Relaxed crystal structures

Sn2SbTe2 (I4/m), relaxed in r2SCAN:
{"group": "I4/m", "cell": {"a": 10.005, "c": 6.323}, "sites": [["Sb", "2a", 0, 0, 0], ["Sb", "2b", 0, 0, 0.5], ["Sn", "8h", 0.2117, 0.3995, 0], ["Te", "8h", 0.2949, 0.1001, 0]]}

Bi2SnTe2 (R-3m), relaxed in r2SCAN:
{"group": "R-3m", "cell": {"a": 4.338, "c": 30.861}, "sites": [["Sn", "3a", 0, 0, 0], ["Bi", "6c", 0, 0, 0.1948], ["Te", "6c", 0, 0, 0.3898]]}

BiSn2Te2 (I4/mmm), relaxed in r2SCAN:
{"group": "I4/mmm", "cell": {"a": 4.522, "c": 31.953}, "sites": [["Bi", "2a", 0, 0, 0], ["Bi", "2b", 0, 0, 0.5], ["Te", "4e", 0, 0, 0.101], ["Sn", "4e", 0, 0, 0.2008], ["Te", "4e", 0, 0, 0.2994], ["Sn", "4e", 0, 0, 0.4002]]}

BiSn2Te2 (R-3m), relaxed in r2SCAN:
{"group": "R-3m", "cell": {"a": 4.525, "c": 55.736}, "sites": [["Bi", "3a", 0, 0, 0], ["Bi", "3b", 0, 0, 0.5], ["Te", "6c", 0, 0, 0.0989], ["Sn", "6c", 0, 0, 0.1973], ["Te", "6c", 0, 0, 0.3009], ["Sn", "6c", 0, 0, 0.4029]]}

In2SbTe2 (I4/mmm), relaxed in r2SCAN:
{"group": "I4/mmm", "cell": {"a": 4.42, "c": 30.76}, "sites": [["Sb", "2a", 0, 0, 0], ["Sb", "2b", 0, 0, 0.5], ["Te", "4e", 0, 0, 0.1004], ["In", "4e", 0, 0, 0.2004], ["Te", "4e", 0, 0, 0.3012], ["In", "4e", 0, 0, 0.4017]]}

Ge2SbTe2 (I4/mmm), relaxed in r2SCAN:
{"group": "I4/mmm", "cell": {"a": 4.257, "c": 30.092}, "sites": [["Sb", "2a", 0, 0, 0], ["Sb", "2b", 0, 0, 0.5], ["Te", "4e", 0, 0, 0.102], ["Ge", "4e", 0, 0, 0.2034], ["Te", "4e", 0, 0, 0.2995], ["Ge", "4e", 0, 0, 0.4026]]}

Bi2SnTe2 (I4/mmm), relaxed in r2SCAN:
{"group": "I4/mmm", "cell": {"a": 4.547, "c": 32.287}, "sites": [["Bi", "2a", 0, 0, 0], ["Bi", "2b", 0, 0, 0.5], ["Te", "4e", 0, 0, 0.1016], ["Bi", "4e", 0, 0, 0.1989], ["Te", "4e", 0, 0, 0.3004], ["Sn", "4e", 0, 0, 0.4015]]}
